Y2Cu6B (Fm-3m)

This crystal was built from Y2Ni6B (Fm-3m; itself a constructed crystal) by replacing Ni by Cu.

Structure relaxed by r2SCAN in our DFT code. Relaxed separately: the hybrid HSE06 (our DFT code) and PBEsol (our DFT code).

Computing times, on virtual CPUs of a shared AMD EPYC server
Method | k-points | One run
r2SCAN (our DFT code) | 7×7×7 | 31 s on 1 CPU
r2SCAN (GPAW) | 7×7×7 | not given
PBEsol (our DFT code) | 7×7×7 | 19 s on 1 CPU
r2SCAN+rVV10 (our DFT code) | 7×7×7 | 49 s on 1 CPU
HSE06 (our DFT code) | 7×7×7 | 39 s on 8 CPUs
HSEsol (our DFT code) | 7×7×7 | 32 s on 8 CPUs
One run is the wall time to compute the 9-atom cell from scratch, at fixed geometry with those k-points, plus any analysis of its bands, orbitals and charges, which differs between methods.

A machine-learned potential finds that this structure, once disturbed, distorts and gains at least 119 meV per atom. HSE06 tends to make a metal's bands too wide and its moments too large, so a GGA is often nearer to measurement. The density of states is a broadened average over interpolated bands, and can be 20% or more from the value at the Fermi level itself.

The crystal is cubic (Fm-3m). Its primitive cell in JSON:
{"lattice_angstrom": [[0.0, 4.0547, 4.0547], [4.0547, 0.0, 4.0547], [4.0547, 4.0547, 0.0]], "species": ["B", "Cu", "Cu", "Cu", "Cu", "Cu", "Cu", "Y", "Y"], "fractional": [[0.0, 0.0, 0.0], [0.7348, 0.2652, 0.2652], [0.2652, 0.7348, 0.7348], [0.2652, 0.7348, 0.2652], [0.7348, 0.2652, 0.7348], [0.2652, 0.2652, 0.7348], [0.7348, 0.7348, 0.2652], [0.25, 0.25, 0.25], [0.75, 0.75, 0.75]]}

At 0 K, PBEsol finds it unstable, with imaginary vibration at the zone centre (down to 54i cm⁻¹). In r2SCAN it is unstable against its elements.

Property | Method and value
Formation energy (eV/atom) | r2SCAN gives 0.032, HSE06 gives 0.059, PBEsol gives 0.017
Volume per atom (Å³) | r2SCAN gives 14.81, HSE06 gives 15.32, PBEsol gives 14.47
Density of states at E_F (states/eV per atom) | r2SCAN gives 0.66, HSE06 gives 0.56, PBEsol gives 0.68
Highest phonon at Γ (cm⁻¹) | PBEsol gives 397

It has no band gap in r2SCAN. It has none in HSE06 or HSEsol either. VdW-DF2 in the program VASP disagrees on the volume per atom, giving 16.48 Å³.